Relaxed crystal structures

Y2BiO2 (I4/mmm), relaxed in PBEsol:
{"group": "I4/mmm", "cell": {"a": 3.837, "c": 13.35}, "sites": [["Y", "4e", 0, 0, 0.332], ["Bi", "2a", 0, 0, 0], ["O", "4d", 0, 0.5, 0.25]]}

Y2AsO (Pmmn), relaxed in r2SCAN+rVV10:
{"group": "Pmmn", "origin": 2, "cell": {"a": 3.847, "b": 4.163, "c": 10.374}, "sites": [["Y", "2a", 0.25, 0.25, 0.1065], ["Y", "2b", 0.25, 0.75, 0.4023], ["As", "2a", 0.25, 0.25, 0.8239], ["O", "2a", 0.25, 0.25, 0.4818]]}

Y2AsO (R-3m), relaxed in r2SCAN+rVV10:
{"group": "R-3m", "cell": {"a": 3.77, "c": 18.231}, "sites": [["As", "3a", 0, 0, 0], ["O", "3b", 0, 0, 0.5], ["Y", "6c", 0, 0, 0.2388]]}

Y5W2O12 (C2/m), relaxed in r2SCAN+rVV10:
{"group": "C2/m", "cell": {"a": 12.261, "b": 5.696, "c": 7.509, "beta": 108.06}, "sites": [["Y", "2a", 0, 0, 0], ["Y", "4i", 0.305, 0, 0.139], ["Y", "4i", 0.314, 0, 0.6775], ["W", "4h", 0, 0.2174, 0.5], ["O", "4i", 0.0006, 0, 0.2936], ["O", "4i", 0.4993, 0, 0.3183], ["O", "8j", 0.1549, 0.2524, 0.0749], ["O", "8j", 0.1638, 0.2568, 0.5828]]}
